Relaxed point defects in SrBi2Ta2O9 (Cmc21)

Each is one defect in a periodic cell, named by the atoms that it adds and removes. Nearby atoms may have rearranged, and its site needn't be the most stable one. Unless it was free, the lattice is the bulk crystal's, which may come from another functional.

Sn in place of one Bi atom (Bi35O162SnSr18Ta36, charge -1), relaxed in r2SCAN:
252
Lattice="12.5679 8.3289 0 12.5679 -8.3289 0 0 0 -16.6733" pbc="T T T"
Bi 7.573 -1.225 -16.311
Bi 17.612 -1.245 -16.318
Sn 5.065 1.479 -16.343
Bi 20.119 1.551 -16.299
Bi 7.517 4.272 -16.302
Bi 17.6 4.332 -16.314
O 10.454 -2.691 -15.525
O 14.655 -2.687 -15.516
O 2.102 0.053 -15.475
O 23.024 0.08 -15.522
O 10.458 2.857 -15.521
O 14.688 2.853 -15.523
O 10.864 -5.494 -15.397
O 14.342 -5.498 -15.39
O 10.882 0.056 -15.397
O 14.266 0.058 -15.4
O 10.876 5.608 -15.399
O 14.261 5.6 -15.402
O 6.311 -2.697 -15.121
O 18.84 -2.706 -15.12
O 6.302 0.065 -15.116
O 18.875 0.074 -15.117
O 6.306 2.828 -15.093
O 18.845 2.856 -15.111
O 12.552 -7.161 -14.087
O 12.571 -1.631 -14.076
O 8.633 -1.007 -14.106
O 16.52 -1.007 -14.116
O 21.192 1.775 -14.119
O 12.574 3.916 -14.084
O 8.627 4.542 -14.093
O 16.521 4.548 -14.126
Ta 10.482 -6.927 -14.009
Sr 12.578 -4.16 -13.996
Ta 10.478 -1.375 -14.009
Ta 14.673 -1.374 -14.01
Ta 2.142 1.408 -13.995
Sr 12.576 1.401 -13.985
Ta 10.475 4.181 -14.011
Ta 14.675 4.181 -14.016
Sr 12.582 6.967 -13.991
O 3.963 1.76 -13.871
Bi 17.598 -4.393 -13.564
Bi 5.061 -1.544 -13.563
Bi 7.532 1.226 -13.58
Bi 7.545 -4.347 -13.534
Bi 20.108 -1.587 -13.538
Bi 17.607 1.2 -13.539
O 10.457 -2.857 -12.743
O 14.688 -2.856 -12.74
O 2.069 -0.078 -12.721
O 23.027 -0.078 -12.739
O 10.463 2.697 -12.74
O 14.692 2.698 -12.745
O 10.866 -5.602 -12.616
O 14.222 -5.596 -12.615
O 10.878 -0.051 -12.618
O 14.268 -0.054 -12.621
O 10.881 5.5 -12.621
O 14.272 5.497 -12.621
O 6.31 -2.858 -12.346
O 18.835 -2.877 -12.334
O 6.279 -0.079 -12.346
O 18.876 -0.097 -12.337
O 6.324 2.692 -12.321
O 18.84 2.684 -12.337
O 16.509 -4.571 -11.325
O 8.621 -4.548 -11.332
O 12.562 -3.909 -11.293
O 3.953 -1.763 -11.332
O 21.193 -1.779 -11.343
O 8.629 1 -11.306
O 16.522 0.998 -11.344
O 12.581 1.635 -11.303
O 12.563 7.177 -11.29
Sr 12.569 -6.956 -11.214
Ta 10.472 -4.175 -11.232
Ta 14.669 -4.183 -11.237
Sr 12.576 -1.396 -11.209
Ta 10.467 1.377 -11.232
Ta 14.676 1.379 -11.235
Sr 12.572 4.156 -11.211
Ta 10.471 6.927 -11.234
Ta 14.675 6.928 -11.233
Bi 7.551 -1.194 -10.766
Bi 17.609 -1.216 -10.76
Bi 5.034 1.567 -10.781
Bi 20.11 1.569 -10.752
Bi 7.534 4.333 -10.771
Bi 17.605 4.357 -10.763
O 10.448 -2.691 -9.964
O 14.688 -2.698 -9.964
O 2.119 0.073 -9.953
O 23.016 0.079 -9.963
O 10.462 2.859 -9.963
O 14.695 2.857 -9.965
O 10.874 -5.496 -9.84
O 14.26 -5.501 -9.84
O 10.887 0.056 -9.841
O 14.274 0.056 -9.842
O 10.87 5.606 -9.839
O 14.266 5.604 -9.843
O 6.31 -2.678 -9.562
O 18.842 -2.687 -9.559
O 6.275 0.094 -9.563
O 18.874 0.092 -9.559
O 6.3 2.868 -9.564
O 18.839 2.873 -9.559
O 8.629 -0.994 -8.56
O 16.524 -1.007 -8.556
O 3.95 1.779 -8.551
O 21.193 1.776 -8.556
O 16.522 4.556 -8.565
O 12.569 -7.188 -8.528
Ta 10.474 -6.927 -8.456
Ta 14.675 -6.925 -8.456
O 12.574 -1.634 -8.528
Ta 10.473 -1.372 -8.457
Ta 14.677 -1.376 -8.458
O 12.576 3.921 -8.525
Ta 10.469 4.179 -8.455
Ta 14.677 4.182 -8.458
O 8.624 4.549 -8.542
Sr 12.574 -4.152 -8.434
Sr 12.576 1.401 -8.435
Sr 12.575 6.951 -8.435
Bi 7.54 -4.341 -7.975
Bi 17.604 -4.343 -7.985
Bi 5.044 -1.56 -7.979
Bi 20.115 -1.573 -7.976
Bi 7.542 1.216 -7.988
Bi 17.603 1.205 -7.972
O 10.459 -2.854 -7.187
O 14.689 -2.855 -7.185
O 2.119 -0.073 -7.178
O 23.026 -0.077 -7.185
O 10.458 2.697 -7.186
O 14.693 2.699 -7.188
O 10.88 -5.608 -7.064
O 14.265 -5.606 -7.062
O 10.88 -0.054 -7.063
O 14.271 -0.054 -7.066
O 10.88 5.499 -7.062
O 14.275 5.5 -7.063
O 6.305 -2.869 -6.78
O 18.84 -2.868 -6.779
O 6.28 -0.09 -6.786
O 18.874 -0.097 -6.779
O 6.311 2.692 -6.79
O 18.843 2.68 -6.78
O 8.628 -4.552 -5.78
O 16.522 -4.551 -5.785
O 12.575 -3.919 -5.752
O 3.956 -1.768 -5.776
O 21.198 -1.766 -5.784
O 8.627 1.004 -5.781
O 16.522 1.006 -5.781
O 12.574 1.637 -5.754
O 12.576 7.186 -5.754
Sr 12.578 -6.95 -5.651
Ta 10.475 -4.177 -5.678
Ta 14.676 -4.178 -5.676
Ta 2.108 -1.398 -5.675
Sr 12.575 -1.397 -5.658
Ta 10.473 1.378 -5.679
Ta 14.676 1.38 -5.678
Sr 12.577 4.157 -5.655
Ta 10.476 6.93 -5.677
Bi 7.551 -1.206 -5.192
Bi 17.611 -1.218 -5.188
Bi 5.041 1.568 -5.197
Bi 20.112 1.566 -5.194
Bi 7.546 4.334 -5.197
Bi 17.602 4.347 -5.186
O 10.461 -2.697 -4.411
O 14.69 -2.695 -4.409
O 2.115 0.075 -4.398
O 23.04 0.081 -4.407
O 10.458 2.858 -4.408
O 14.685 2.857 -4.408
O 10.882 -5.496 -4.285
O 14.271 -5.495 -4.282
O 10.878 0.063 -4.286
O 14.269 0.06 -4.287
O 10.879 5.611 -4.284
O 14.269 5.608 -4.285
O 6.304 -2.674 -3.996
O 18.857 -2.679 -4.004
O 6.28 0.098 -4
O 18.872 0.097 -4
O 6.328 2.856 -4.013
O 18.847 2.874 -4
O 12.582 -7.173 -2.963
O 12.565 -1.623 -2.992
O 8.633 -1.01 -3.026
O 16.52 -1.013 -2.99
O 3.961 1.766 -3.041
O 21.2 1.772 -3.002
O 12.571 3.919 -2.971
O 16.523 4.543 -3.006
O 8.629 4.55 -3.002
Ta 10.481 -6.926 -2.895
Sr 12.579 -4.153 -2.866
Ta 10.478 -1.375 -2.903
Ta 14.667 -1.371 -2.901
Ta 2.119 1.403 -2.891
Sr 12.574 1.402 -2.876
Ta 10.478 4.18 -2.897
Ta 14.675 4.184 -2.893
Sr 12.579 6.958 -2.868
Bi 7.551 -4.347 -2.408
Bi 17.615 -4.346 -2.385
Bi 20.135 -1.569 -2.407
Bi 5.055 -1.548 -2.402
Bi 7.559 1.23 -2.421
Bi 17.607 1.204 -2.409
O 10.465 -2.853 -1.629
O 14.621 -2.836 -1.63
O 2.119 -0.077 -1.619
O 23.035 -0.079 -1.632
O 10.455 2.696 -1.629
O 14.686 2.701 -1.627
O 10.879 -5.608 -1.504
O 14.304 -5.596 -1.502
O 10.874 -0.056 -1.505
O 14.261 -0.048 -1.51
O 10.881 5.497 -1.505
O 14.269 5.501 -1.507
O 6.305 -2.885 -1.217
O 18.863 -2.87 -1.219
O 6.343 -0.131 -1.244
O 18.874 -0.105 -1.221
O 6.336 2.688 -1.219
O 18.852 2.67 -1.221
O 16.551 -4.344 -0.263
O 8.627 -4.556 -0.225
O 12.563 -3.937 -0.174
O 3.95 -1.811 -0.213
O 21.2 -1.76 -0.235
O 8.632 1.004 -0.206
O 16.52 1.001 -0.227
O 12.572 1.638 -0.193
O 12.578 7.189 -0.192
Sr 12.593 -6.938 -0.081
Ta 10.479 -4.176 -0.116
Ta 14.704 -4.164 -0.118
Ta 2.114 -1.391 -0.108
Sr 12.577 -1.407 -0.094
Ta 10.48 1.376 -0.116
Ta 14.675 1.375 -0.119
Sr 12.577 4.159 -0.093
Ta 10.474 6.931 -0.117

Sn in place of one Bi atom (Bi35O162SnSr18Ta36, atomic moments summing to 0.8 μB), loosely relaxed in r2SCAN:
252
Lattice="12.5679 8.3289 0 12.5679 -8.3289 0 0 0 -16.6733" pbc="T T T"
Bi 7.507 -1.179 -16.31
Bi 17.591 -1.198 -16.294
Bi 20.102 1.574 -16.299
Bi 17.587 4.35 -16.301
Bi 7.568 4.373 -16.278
Sn 5.106 1.699 -16.186
O 10.451 -2.698 -15.516
O 14.69 -2.71 -15.514
O 2.052 0.048 -15.511
O 23.026 0.08 -15.517
O 10.446 2.856 -15.517
O 14.682 2.851 -15.514
O 10.873 -5.499 -15.399
O 14.212 -5.507 -15.4
O 14.263 0.049 -15.398
O 10.869 0.054 -15.396
O 10.872 5.606 -15.399
O 14.252 5.594 -15.405
O 6.274 -2.651 -15.107
O 18.845 -2.655 -15.093
O 18.859 0.111 -15.102
O 6.246 0.174 -15.146
O 6.328 2.932 -15.058
O 18.84 2.886 -15.102
O 3.95 1.768 -14.264
O 12.57 -7.184 -14.063
O 12.567 -1.633 -14.081
O 8.611 -0.987 -14.104
O 16.513 -1.001 -14.104
O 21.186 1.779 -14.107
O 12.564 3.918 -14.079
O 8.628 4.576 -14.103
O 16.509 4.56 -14.103
Ta 10.464 -6.924 -14.009
Ta 14.665 -6.93 -14.032
Sr 12.565 -4.15 -13.98
Ta 10.454 -1.37 -14.009
Ta 14.664 -1.375 -14.008
Sr 12.566 1.396 -13.986
Ta 10.472 4.182 -14.006
Ta 14.663 4.18 -14.009
Sr 12.568 6.953 -13.992
Bi 7.53 -4.322 -13.522
Bi 17.613 -4.283 -13.508
Bi 5.007 -1.55 -13.521
Bi 20.119 -1.532 -13.517
Bi 7.533 1.237 -13.513
Bi 17.593 1.225 -13.519
O 10.447 -2.854 -12.741
O 14.685 -2.854 -12.736
O 2.141 -0.069 -12.744
O 23.014 -0.078 -12.742
O 10.447 2.698 -12.741
O 14.68 2.698 -12.739
O 10.868 -5.606 -12.619
O 14.308 -5.61 -12.629
O 10.87 -0.054 -12.617
O 14.263 -0.055 -12.617
O 10.877 5.5 -12.615
O 14.26 5.504 -12.623
O 6.285 -2.858 -12.331
O 18.85 -2.85 -12.324
O 6.259 -0.081 -12.339
O 18.863 -0.081 -12.322
O 6.284 2.695 -12.316
O 18.834 2.694 -12.326
O 8.616 -4.544 -11.332
O 16.528 -4.526 -11.305
O 12.571 -3.93 -11.312
O 3.945 -1.772 -11.333
O 21.19 -1.768 -11.33
O 8.616 1.01 -11.329
O 16.514 1.007 -11.328
O 12.566 1.634 -11.304
O 12.571 7.196 -11.31
Sr 12.575 -6.94 -11.212
Ta 10.465 -4.175 -11.231
Ta 14.675 -4.175 -11.229
Sr 12.566 -1.4 -11.21
Ta 10.465 1.377 -11.23
Ta 14.664 1.377 -11.229
Sr 12.57 4.155 -11.207
Ta 10.471 6.933 -11.231
Ta 14.666 6.935 -11.232
Bi 7.531 -1.205 -10.751
Bi 17.591 -1.202 -10.732
Bi 5.023 1.577 -10.731
Bi 20.105 1.572 -10.74
Bi 7.543 4.345 -10.726
Bi 17.593 4.344 -10.744
O 10.458 -2.697 -9.963
O 14.677 -2.697 -9.96
O 2.116 0.081 -9.96
O 23.024 0.08 -9.962
O 10.452 2.857 -9.962
O 14.679 2.856 -9.961
O 10.868 -5.498 -9.842
O 14.267 -5.5 -9.842
O 10.871 0.055 -9.841
O 14.261 0.054 -9.84
O 10.874 5.608 -9.843
O 14.266 5.609 -9.843
O 6.295 -2.678 -9.551
O 6.265 0.098 -9.553
O 18.836 -2.678 -9.544
O 18.865 0.1 -9.544
O 6.3 2.872 -9.536
O 18.833 2.876 -9.547
O 8.618 -1.002 -8.56
O 16.513 -1.003 -8.553
O 21.187 1.775 -8.555
O 16.514 4.549 -8.552
O 8.62 4.552 -8.556
O 12.567 -7.184 -8.525
Ta 10.466 -6.925 -8.451
O 12.566 -1.633 -8.525
Ta 10.465 -1.374 -8.452
O 3.947 1.774 -8.542
O 12.566 3.921 -8.527
Ta 10.469 4.179 -8.451
Ta 14.665 -6.926 -8.448
Sr 12.566 -4.154 -8.43
Ta 14.664 -1.375 -8.449
Sr 12.566 1.398 -8.429
Ta 14.666 4.179 -8.45
Sr 12.566 6.953 -8.429
Bi 7.536 -4.335 -7.961
Bi 17.593 -4.337 -7.954
Bi 5.024 -1.561 -7.963
Bi 20.102 -1.558 -7.954
Bi 7.536 1.215 -7.961
Bi 17.592 1.218 -7.959
O 10.447 -2.857 -7.185
O 14.68 -2.856 -7.181
O 2.11 -0.082 -7.184
O 23.015 -0.08 -7.184
O 10.454 2.695 -7.185
O 14.681 2.695 -7.183
O 10.869 -5.606 -7.062
O 14.26 -5.607 -7.061
O 10.87 -0.057 -7.062
O 14.261 -0.056 -7.06
O 10.868 5.498 -7.063
O 14.259 5.497 -7.062
O 6.293 -2.868 -6.77
O 18.831 -2.865 -6.764
O 6.268 -0.094 -6.775
O 18.861 -0.09 -6.766
O 6.3 2.687 -6.758
O 18.835 2.685 -6.769
O 16.511 -4.551 -5.772
O 8.617 -4.547 -5.773
O 3.944 -1.772 -5.776
O 21.182 -1.777 -5.772
O 8.619 1 -5.777
O 16.513 1.006 -5.773
Sr 12.562 -6.952 -5.651
Ta 10.465 -4.175 -5.673
Ta 14.663 -4.179 -5.669
O 12.564 -3.919 -5.748
Ta 10.467 1.374 -5.672
Ta 14.664 1.373 -5.67
O 12.566 1.63 -5.747
Ta 10.462 6.928 -5.672
Ta 14.663 6.927 -5.672
O 12.562 7.181 -5.747
Sr 12.569 -1.399 -5.647
Sr 12.563 4.153 -5.65
Bi 7.532 -1.214 -5.184
Bi 17.59 -1.214 -5.179
Bi 5.018 1.563 -5.182
Bi 20.104 1.565 -5.181
Bi 7.522 4.338 -5.168
Bi 17.591 4.343 -5.18
O 10.454 -2.697 -4.403
O 14.68 -2.702 -4.398
O 2.106 0.076 -4.405
O 23.015 0.077 -4.403
O 10.445 2.852 -4.405
O 14.673 2.852 -4.404
O 10.867 -5.5 -4.285
O 14.252 -5.503 -4.286
O 14.267 0.048 -4.279
O 10.877 0.051 -4.282
O 10.863 5.602 -4.285
O 14.261 5.602 -4.285
O 6.292 -2.681 -3.987
O 18.817 -2.688 -3.98
O 6.264 0.096 -4
O 18.864 0.092 -3.988
O 6.28 2.87 -3.965
O 18.831 2.87 -3.99
O 12.561 -7.189 -2.967
O 12.572 -1.64 -2.955
O 8.622 -0.996 -3
O 16.514 -1 -2.994
O 3.934 1.772 -3.022
O 21.182 1.775 -2.997
O 12.559 3.916 -2.97
O 8.61 4.541 -2.992
O 16.509 4.536 -2.997
Ta 10.46 -6.926 -2.894
Ta 14.658 -6.933 -2.892
Sr 12.564 -4.157 -2.872
Ta 10.467 -1.373 -2.892
Ta 14.67 -1.382 -2.885
Sr 12.569 1.395 -2.869
Ta 10.46 4.175 -2.894
Ta 14.662 4.174 -2.894
Sr 12.558 6.946 -2.875
Bi 17.579 -4.385 -2.367
Bi 7.527 -4.333 -2.406
Bi 5.018 -1.554 -2.401
Bi 20.09 -1.576 -2.399
Bi 7.521 1.206 -2.393
Bi 17.593 1.215 -2.406
O 10.449 -2.856 -1.624
O 14.721 -2.872 -1.616
O 2.104 -0.091 -1.63
O 23.01 -0.078 -1.624
O 10.452 2.693 -1.625
O 14.676 2.69 -1.626
O 10.867 -5.606 -1.504
O 14.257 -5.608 -1.509
O 10.871 -0.056 -1.501
O 14.264 -0.062 -1.497
O 10.855 5.495 -1.505
O 14.25 5.49 -1.508
O 6.283 -2.879 -1.211
O 18.828 -2.887 -1.196
O 6.275 -0.129 -1.24
O 18.858 -0.097 -1.21
O 6.261 2.635 -1.153
O 18.834 2.681 -1.212
O 8.618 -4.548 -0.214
O 12.572 -3.916 -0.193
O 3.932 -1.805 -0.223
O 21.181 -1.77 -0.204
O 8.62 1 -0.22
O 16.514 1.004 -0.212
O 12.566 1.631 -0.184
O 12.553 7.172 -0.203
Sr 12.555 -6.959 -0.1
O 16.509 -4.659 -0.137
Ta 10.465 -4.174 -0.114
Ta 14.661 -4.193 -0.105
Sr 12.564 -1.398 -0.087
Ta 10.467 1.377 -0.113
Ta 14.665 1.376 -0.113
Sr 12.559 4.153 -0.095
Ta 10.466 6.93 -0.115
Ta 14.661 6.921 -0.122

Ca in place of one Bi atom (Bi15CaO72Sr8Ta16, charge -1), loosely relaxed in r2SCAN:
112
Lattice="0 0 -11.1155 0 11.1052 -5.5578 12.5679 -2.7763 0" pbc="T T T"
O 10.468 8.398 -15.525
O 1.695 8.38 -15.398
O 6.29 8.397 -15.116
O 12.566 3.914 -14.075
O 8.622 4.551 -14.114
O 3.948 7.298 -14.126
Ta 10.466 4.177 -14.011
Ta 2.106 6.948 -14.01
Sr 0.005 9.73 -13.982
Bi 5.058 9.586 -13.564
Bi 5.025 3.984 -13.508
Bi 7.533 6.771 -13.52
O 10.47 8.237 -12.75
O 10.44 2.688 -12.748
O 2.111 5.458 -12.748
O 1.667 2.714 -12.619
O 10.875 5.491 -12.619
O 1.709 8.266 -12.618
O 6.333 2.746 -12.345
O 6.25 5.491 -12.319
O 6.307 8.262 -12.345
O 8.604 1.019 -11.303
O 12.551 1.635 -11.303
O 3.927 3.713 -11.35
O 8.624 6.586 -11.342
O 3.953 9.345 -11.305
O 0.009 9.961 -11.31
Sr 12.557 -1.398 -11.2
Ta 10.46 1.378 -11.228
Ta 2.105 4.139 -11.233
Sr 0.007 6.929 -11.208
Ta 10.467 6.927 -11.232
Ta 2.111 9.709 -11.235
Ca 5.022 1.564 -10.754
Bi 5.043 7.141 -10.764
Bi 7.505 -1.192 -10.729
Bi 7.513 4.299 -10.736
O 2.14 0.088 -9.983
O 10.441 2.857 -9.961
O 2.125 5.621 -9.969
O 10.466 8.403 -9.965
O 10.863 0.05 -9.842
O 1.677 2.827 -9.841
O 10.883 5.601 -9.848
O 1.7 8.375 -9.846
O 6.261 5.661 -9.563
O 6.303 8.435 -9.557
O 6.237 0.026 -9.487
O 6.392 2.908 -9.454
O 8.625 -1.043 -8.551
O 3.946 1.784 -8.555
O 3.949 7.314 -8.551
Ta 10.468 -1.381 -8.452
O 0.001 1.138 -8.529
Ta 2.124 1.407 -8.457
O 8.644 4.591 -8.526
O 0.004 6.684 -8.535
Ta 2.107 6.95 -8.456
Sr 12.566 1.389 -8.424
Ta 10.475 4.182 -8.449
Sr 0.006 9.726 -8.434
Bi 7.477 1.239 -8.028
Bi 5.062 3.973 -8.028
Bi 7.541 6.765 -7.981
Bi 5.031 9.556 -7.966
O 2.128 -0.094 -7.202
O 10.451 2.691 -7.188
O 2.109 5.462 -7.191
O 10.459 8.235 -7.193
O 10.863 -0.061 -7.06
O 1.697 2.714 -7.059
O 10.903 5.493 -7.058
O 1.696 8.264 -7.063
O 6.241 -0.068 -6.752
O 6.282 2.674 -6.753
O 6.281 5.45 -6.787
O 6.29 8.232 -6.78
O 8.63 6.548 -5.782
O 3.946 9.323 -5.772
Sr 12.566 -1.397 -5.653
O 8.614 1.011 -5.742
Ta 10.454 1.373 -5.674
O 12.563 1.623 -5.746
O 3.945 3.78 -5.743
Ta 2.107 4.148 -5.675
Ta 10.471 6.924 -5.677
Ta 2.1 9.703 -5.674
O 0.012 9.966 -5.747
Sr 0.006 6.918 -5.646
Bi 7.535 -1.181 -5.188
Bi 5.021 1.566 -5.198
Bi 7.53 4.327 -5.198
Bi 5.03 7.098 -5.199
O 2.112 0.084 -4.41
O 10.46 2.854 -4.405
O 2.099 5.631 -4.41
O 10.869 0.044 -4.284
O 1.691 2.824 -4.283
O 10.882 5.6 -4.287
O 6.251 0.097 -3.981
O 6.295 2.86 -3.997
O 6.274 5.639 -4.005
O 12.566 -1.64 -2.961
O 8.613 -1.037 -2.998
O 3.942 1.775 -2.958
Ta 10.456 -1.377 -2.895
Ta 2.094 1.403 -2.894
Sr 12.559 1.395 -2.874
Bi 7.502 1.251 -2.379
O 2.125 -0.094 -1.639
O 10.853 -0.061 -1.5
O 6.221 -0.069 -1.201

Ca in place of one Bi atom (Bi15CaO72Sr8Ta16, charge +1), loosely relaxed in r2SCAN:
112
Lattice="0 0 -11.1155 0 11.1052 -5.5578 12.5679 -2.7763 0" pbc="T T T"
O 10.32 8.44 -15.516
O 1.695 8.38 -15.413
O 6.296 8.377 -15.09
O 12.548 3.899 -14.118
O 8.606 4.561 -14.107
O 3.943 7.295 -14.102
Ta 10.467 4.184 -14.025
Ta 2.083 6.939 -14.025
Sr 0.003 9.733 -14.006
Bi 5.048 3.972 -13.453
Bi 7.544 6.741 -13.511
Bi 4.952 9.437 -13.522
O 10.434 2.703 -12.767
O 10.352 8.292 -12.758
O 2.105 5.469 -12.747
O 10.865 5.517 -12.654
O 1.679 8.279 -12.65
O 1.676 2.734 -12.64
O 6.353 2.732 -12.283
O 6.281 5.465 -12.297
O 6.29 8.209 -12.305
O 8.613 0.989 -11.339
O 12.55 1.647 -11.312
O 3.935 3.707 -11.32
O 8.623 6.511 -11.309
Ta 10.47 6.953 -11.254
O 12.55 7.221 -11.347
O 3.925 9.299 -11.349
Ta 2.093 9.716 -11.256
Sr 12.553 -1.375 -11.236
Ta 10.467 1.396 -11.24
Ta 2.108 4.147 -11.239
Sr 0.003 6.941 -11.236
Bi 7.487 -1.23 -10.755
Ca 5.046 1.551 -10.739
Bi 7.633 4.326 -10.729
Bi 5.035 7.029 -10.742
O 2.117 0.098 -9.978
O 10.409 2.878 -9.982
O 2.139 5.623 -9.966
O 10.436 8.409 -9.969
O 10.888 0.062 -9.879
O 1.661 2.822 -9.856
O 10.903 5.626 -9.882
O 1.696 8.395 -9.865
O 6.266 5.545 -9.554
O 6.283 8.357 -9.548
O 6.22 -0.007 -9.444
O 6.663 2.706 -9.295
O 3.956 1.774 -8.574
O 0.014 6.728 -8.603
O 12.501 -1.641 -8.542
Ta 10.505 -1.332 -8.464
O 8.634 -0.669 -8.503
Ta 2.143 1.424 -8.477
Sr 0.018 4.208 -8.47
Ta 10.516 4.228 -8.474
O 8.672 4.641 -8.54
Ta 2.09 6.976 -8.471
Sr 12.565 6.993 -8.455
O 3.948 7.312 -8.528
Bi 5.122 3.923 -7.968
Bi 7.317 1.072 -7.941
Bi 7.575 6.707 -7.933
Bi 4.999 9.497 -7.908
O 2.107 -0.064 -7.209
O 10.582 2.756 -7.215
O 2.03 5.497 -7.186
O 10.482 8.268 -7.187
O 10.925 -0.025 -7.084
O 1.676 2.743 -7.087
O 10.916 5.543 -7.084
O 1.67 8.301 -7.082
O 6.287 5.402 -6.759
O 6.166 -0.169 -6.698
O 6.29 2.56 -6.711
O 6.307 8.221 -6.732
O 8.602 1.161 -6.184
O 3.967 3.829 -5.839
O 8.626 6.525 -5.816
O 3.928 9.345 -5.785
Sr 12.566 -1.37 -5.656
Ta 10.5 1.417 -5.738
O 12.517 1.621 -5.684
Ta 2.134 4.159 -5.706
Sr 0 6.938 -5.673
Ta 10.467 6.949 -5.673
O 12.544 7.217 -5.688
Ta 2.08 9.713 -5.676
Bi 5.048 7.052 -5.179
Bi 7.477 -1.328 -5.116
Bi 4.993 1.493 -5.067
Bi 7.568 4.294 -5.121
O 2.118 0.083 -4.417
O 10.36 2.868 -4.443
O 2.114 5.629 -4.422
O 10.681 0.072 -4.336
O 1.744 2.836 -4.315
O 10.857 5.611 -4.302
O 6.256 0.053 -3.959
O 6.292 2.839 -3.964
O 6.286 5.627 -3.981
O 12.547 -1.568 -3.035
Ta 10.417 -1.364 -2.901
O 8.556 -1.103 -2.94
Ta 2.079 1.411 -2.902
Sr 12.549 1.375 -2.901
O 3.948 1.735 -2.937
Bi 7.517 1.224 -2.3
O 2.049 -0.069 -1.638
O 10.847 -0.034 -1.543
O 6.207 -0.093 -1.138

Ca in place of one Bi atom (Bi15CaO72Sr8Ta16, atomic moments summing to 0.9 μB), loosely relaxed in r2SCAN:
112
Lattice="0 0 -11.1155 0 11.1052 -5.5578 12.5679 -2.7763 0" pbc="T T T"
O 10.387 8.416 -15.52
O 1.694 8.377 -15.406
O 6.292 8.384 -15.105
O 12.551 3.905 -14.099
O 8.61 4.558 -14.109
O 3.943 7.297 -14.112
Ta 10.462 4.179 -14.014
Ta 2.095 6.943 -14.017
Sr 0.002 9.727 -13.993
Bi 5.035 3.973 -13.486
Bi 7.537 6.753 -13.516
Bi 5.004 9.513 -13.548
O 10.435 2.692 -12.757
O 10.418 8.258 -12.756
O 2.1 5.467 -12.741
O 1.668 2.726 -12.631
O 10.867 5.502 -12.633
O 1.688 8.273 -12.635
O 6.34 2.736 -12.32
O 6.259 5.48 -12.311
O 6.3 8.243 -12.325
O 8.601 1.004 -11.321
O 12.546 1.64 -11.301
O 3.928 3.708 -11.34
O 8.618 6.561 -11.332
O 12.562 7.202 -11.325
O 3.937 9.325 -11.335
Sr 12.554 -1.388 -11.221
Ta 10.458 1.385 -11.232
Ta 2.105 4.142 -11.236
Sr 0.002 6.933 -11.223
Ta 10.464 6.939 -11.241
Ta 2.101 9.711 -11.246
Ca 5.024 1.556 -10.752
Bi 5.037 7.086 -10.759
Bi 7.493 -1.211 -10.744
Bi 7.56 4.304 -10.732
O 2.129 0.088 -9.976
O 10.415 2.865 -9.971
O 2.135 5.618 -9.962
O 10.45 8.405 -9.965
O 10.867 0.054 -9.859
O 1.666 2.822 -9.85
O 10.887 5.611 -9.864
O 1.696 8.381 -9.857
O 6.26 5.616 -9.562
O 6.284 8.405 -9.56
O 6.224 0.004 -9.471
O 6.474 2.849 -9.402
O 3.947 1.783 -8.564
O 0.003 6.702 -8.574
O 12.538 -1.642 -8.538
Ta 10.492 -1.363 -8.456
O 8.628 -0.881 -8.507
Ta 2.131 1.416 -8.467
Ta 10.49 4.203 -8.463
O 8.65 4.614 -8.53
Ta 2.096 6.962 -8.464
O 3.945 7.316 -8.536
Sr 0.005 4.185 -8.447
Sr 0 9.751 -8.448
Bi 7.421 1.141 -7.974
Bi 5.084 3.956 -8.004
Bi 7.559 6.736 -7.956
Bi 5.015 9.524 -7.939
O 2.113 -0.076 -7.201
O 10.509 2.719 -7.202
O 2.059 5.485 -7.183
O 10.477 8.248 -7.19
O 10.895 -0.045 -7.073
O 1.684 2.73 -7.073
O 10.911 5.514 -7.072
O 1.674 8.286 -7.075
O 6.283 5.425 -6.776
O 6.296 8.224 -6.758
O 6.195 -0.115 -6.73
O 6.287 2.627 -6.738
O 8.604 1.063 -5.958
O 3.955 3.81 -5.79
O 8.627 6.537 -5.815
O 3.935 9.333 -5.784
Sr -0.001 1.391 -5.651
Ta 10.479 1.394 -5.704
O 12.54 1.619 -5.71
Ta 2.121 4.152 -5.69
Sr 0.003 6.924 -5.658
Ta 10.47 6.933 -5.675
O 12.557 7.202 -5.709
Ta 2.089 9.705 -5.675
Bi 7.494 -1.263 -5.167
Bi 7.545 4.304 -5.166
Bi 5.043 7.067 -5.193
Bi 5.016 1.525 -5.142
O 2.113 0.077 -4.407
O 10.403 2.857 -4.422
O 2.105 5.628 -4.411
O 10.772 0.058 -4.306
O 1.72 2.827 -4.299
O 10.862 5.602 -4.295
O 6.257 0.08 -3.979
O 6.293 2.848 -3.986
O 6.28 5.629 -4
O 12.555 -1.599 -3.002
O 8.581 -1.071 -2.964
Ta 10.431 -1.373 -2.896
Ta 2.088 1.406 -2.898
Sr 12.552 1.382 -2.888
O 3.945 1.753 -2.947
Bi 7.509 1.232 -2.342
O 2.078 -0.077 -1.632
O 10.849 -0.049 -1.519
O 6.214 -0.084 -1.174
